Relaxed structures: AuAsTe

One point defect at a time was put into AuAsTe: Te vacancy; As interstitial. The perfect cell has 24 atoms. Its lattice was held, and the atoms relaxed.

AuAsTe (Pnma), relaxed in r2SCAN:
{"group": "Pnma", "cell": {"a": 12.914, "b": 4.516, "c": 5.777}, "sites": [["As", "4c", 0.0136, 0.25, 0.3906], ["Au", "4c", 0.152, 0.25, 0.0918], ["Te", "4c", 0.1617, 0.75, 0.8363]]}

A neutral Te vacancy in AuAsTe (Pnma), 24-atom cell, relaxed in r2SCAN:
23
Lattice="0 4.5157 5.7767 0 -4.5157 5.7767 12.9143 0 0" pbc="T T T"
As 0.174 1.129 2.237
Au 8.365 1.129 2.387
As 12.756 -1.139 3.488
Au 4.627 -1.707 3.722
Te 8.593 -1.165 3.796
Te 2.145 -1.112 4.747
Te 2.145 3.37 4.747
Au 10.942 -1.17 5.212
Au 10.942 3.428 5.212
As 6.42 -1.329 5.307
As 6.42 3.586 5.307
Au 1.602 -3.387 6.004
Au 1.826 1.129 6.217
As 6.71 1.129 6.315
Te 10.833 1.129 6.636
As 6.385 -3.387 6.709
Te 10.798 -3.387 6.743
Te 4.364 1.129 7.461
As 0.144 1.129 8.003
Au 8.432 1.129 8.092
As 12.756 -1.118 9.264
Au 4.627 -0.551 9.498
Te 8.593 -1.093 9.573

A neutral Te vacancy in AuAsTe (Pnma), 24-atom cell, relaxed in PBEsol:
23
Lattice="0 4.4811 5.742 0 -4.4811 5.742 12.7785 0 0" pbc="T T T"
As 0.198 1.12 2.237
Au 8.341 1.12 2.372
As 12.599 -1.127 3.459
Au 4.548 -1.719 3.718
Te 8.491 -1.167 3.76
Te 2.122 -1.096 4.728
Te 2.122 3.336 4.728
Au 10.788 -1.161 5.166
Au 10.788 3.401 5.166
As 6.33 -1.318 5.302
As 6.33 3.558 5.302
Au 1.566 -3.361 5.945
Au 1.851 1.12 6.204
As 6.668 1.12 6.241
Te 10.728 1.12 6.574
As 6.325 -3.361 6.712
Te 10.688 -3.361 6.686
Te 4.325 1.12 7.416
As 0.167 1.12 7.977
Au 8.399 1.12 7.999
As 12.599 -1.114 9.201
Te 8.491 -1.073 9.502
Au 4.548 -0.522 9.46

A neutral As interstitial in AuAsTe (Pnma), 24-atom cell, relaxed in r2SCAN:
25
Lattice="0 4.5157 5.7767 0 -4.5157 5.7767 12.9143 0 0" pbc="T T T"
Te 4.545 1.129 2.321
Au 8.593 1.129 2.329
As 0.574 1.129 3.251
Au 4.379 -1.443 3.394
As 12.912 -1.46 3.586
As 10.924 1.129 3.736
Te 8.392 -1.277 3.757
Te 2.16 -1.524 5.034
Te 2.16 3.782 5.034
As 6.176 -1.333 5.127
Au 10.89 -1.091 5.082
Au 10.89 3.349 5.082
As 6.176 3.591 5.127
Au 2.12 1.129 5.343
As 6.428 1.129 5.974
As 6.639 -3.387 6.519
Te 10.904 -3.387 6.559
Te 10.783 1.129 6.938
Au 2.027 -3.387 7.052
Te 4.168 1.129 7.314
As 0.333 1.129 7.847
Au 7.92 1.129 7.877
Au 4.379 -0.814 9.171
As 12.912 -0.798 9.363
Te 8.392 -0.981 9.534

A neutral As interstitial in AuAsTe (Pnma), 24-atom cell, relaxed in PBEsol:
25
Lattice="0 4.4811 5.742 0 -4.4811 5.742 12.7785 0 0" pbc="T T T"
Te 4.477 1.12 2.329
Au 8.511 1.12 2.336
As 0.589 1.12 3.257
Au 4.296 -1.416 3.37
As 12.738 -1.441 3.521
Te 8.315 -1.272 3.724
As 10.798 1.12 3.745
Te 2.118 -1.515 4.997
Te 2.118 3.756 4.997
As 6.09 -1.316 5.098
Au 10.757 -1.102 5.079
Au 10.757 3.342 5.079
As 6.09 3.557 5.098
Au 2.064 1.12 5.407
As 6.413 1.12 5.908
As 6.581 -3.361 6.488
Te 10.84 -3.361 6.549
Te 10.662 1.12 6.864
Au 2 -3.361 6.987
Te 4.157 1.12 7.283
As 0.381 1.12 7.746
Au 7.933 1.12 7.794
Au 4.296 -0.825 9.112
As 12.738 -0.8 9.263
Te 8.315 -0.968 9.466
